Relaxed structures: Ra2FeTaO6

In Ra2FeTaO6, one O atom in 24 was replaced by N or Cl. All runs used one cell of 40 atoms, in which the atoms and the lattice relaxed.

N substituting for O in Ra2FeTaO6 (Fm-3m), 1 in 24, spin-polarized, not the ground state, relaxed in PBEsol:
{"group": "P4mm", "cell": {"a": 8.205, "c": 8.114}, "sites": [["Fe", "1a", 0, 0, 0], ["Fe", "1b", 0.5, 0.5, 0.982], ["Fe", "2c", 0, 0.5, 0.4995], ["N", "1b", 0.5, 0.5, 0.7698], ["O", "1a", 0, 0, 0.2515], ["O", "1a", 0, 0, 0.7464], ["O", "1b", 0.5, 0.5, 0.2554], ["O", "2c", 0, 0.5, 0.2485], ["O", "2c", 0, 0.5, 0.7519], ["O", "4e", 0, 0.2443, 0.4988], ["O", "4e", 0, 0.2556, 0.0001], ["O", "4f", 0.2438, 0.5, 0.0009], ["O", "4f", 0.2565, 0.5, 0.5032], ["Ra", "4d", 0.2486, 0.2486, 0.7496], ["Ra", "4d", 0.2506, 0.2506, 0.2485], ["Ta", "1a", 0, 0, 0.4986], ["Ta", "1b", 0.5, 0.5, 0.4937], ["Ta", "2c", 0, 0.5, 0.9992]]}

N substituting for O in Ra2FeTaO6 (Fm-3m), 1 in 24, spin-polarized, not the ground state, relaxed in r2SCAN (second run):
{"group": "P4mm", "cell": {"a": 8.243, "c": 8.202}, "sites": [["Fe", "1a", 0, 0, 0.9998], ["Fe", "1b", 0.5, 0.5, 0.9797], ["Fe", "2c", 0, 0.5, 0.4986], ["N", "1b", 0.5, 0.5, 0.7712], ["O", "1a", 0, 0, 0.2534], ["O", "1a", 0, 0, 0.7447], ["O", "1b", 0.5, 0.5, 0.2586], ["O", "2c", 0, 0.5, 0.2476], ["O", "2c", 0, 0.5, 0.7542], ["O", "4e", 0, 0.2444, 0.4989], ["O", "4e", 0, 0.2553, 0.0004], ["O", "4f", 0.2429, 0.5, 0.0013], ["O", "4f", 0.2572, 0.5, 0.5034], ["Ra", "4d", 0.2486, 0.2486, 0.7496], ["Ra", "4d", 0.25, 0.25, 0.2478], ["Ta", "1a", 0, 0, 0.4985], ["Ta", "1b", 0.5, 0.5, 0.4906], ["Ta", "2c", 0, 0.5, 0.9987]]}

Cl substituting for O in Ra2FeTaO6 (Fm-3m), 1 in 24, spin-polarized, not the ground state, relaxed in r2SCAN:
{"group": "P4mm", "cell": {"a": 8.16, "c": 8.79}, "sites": [["Cl", "1b", 0.5, 0.5, 0.7609], ["Fe", "1a", 0, 0, 0.0278], ["Fe", "1b", 0.5, 0.5, 0.0325], ["Fe", "2c", 0, 0.5, 0.4675], ["O", "1a", 0, 0, 0.2566], ["O", "1a", 0, 0, 0.7134], ["O", "1b", 0.5, 0.5, 0.2586], ["O", "2c", 0, 0.5, 0.2468], ["O", "2c", 0, 0.5, 0.7819], ["O", "4e", 0, 0.2471, 0.4919], ["O", "4e", 0, 0.2513, 0.0052], ["O", "4f", 0.2443, 0.5, 0.0154], ["O", "4f", 0.2568, 0.5, 0.495], ["Ra", "4d", 0.2378, 0.2378, 0.7462], ["Ra", "4d", 0.2471, 0.2471, 0.2453], ["Ta", "1a", 0, 0, 0.4919], ["Ta", "1b", 0.5, 0.5, 0.4725], ["Ta", "2c", 0, 0.5, 0.9989]]}

Cl substituting for O in Ra2FeTaO6 (Fm-3m), 1 in 24, spin-polarized, not the ground state, relaxed in PBEsol:
{"group": "P4mm", "cell": {"a": 8.116, "c": 8.687}, "sites": [["Cl", "1b", 0.5, 0.5, 0.7621], ["Fe", "1a", 0, 0, 0.0256], ["Fe", "1b", 0.5, 0.5, 0.0326], ["Fe", "2c", 0, 0.5, 0.4699], ["O", "1a", 0, 0, 0.2558], ["O", "1a", 0, 0, 0.7176], ["O", "1b", 0.5, 0.5, 0.2572], ["O", "2c", 0, 0.5, 0.2465], ["O", "2c", 0, 0.5, 0.778], ["O", "4e", 0, 0.2475, 0.4927], ["O", "4e", 0, 0.2512, 0.0043], ["O", "4f", 0.2453, 0.5, 0.015], ["O", "4f", 0.2561, 0.5, 0.4962], ["Ra", "4d", 0.238, 0.238, 0.746], ["Ra", "4d", 0.2469, 0.2469, 0.2452], ["Ta", "1a", 0, 0, 0.4926], ["Ta", "1b", 0.5, 0.5, 0.4739], ["Ta", "2c", 0, 0.5, 0.9983]]}
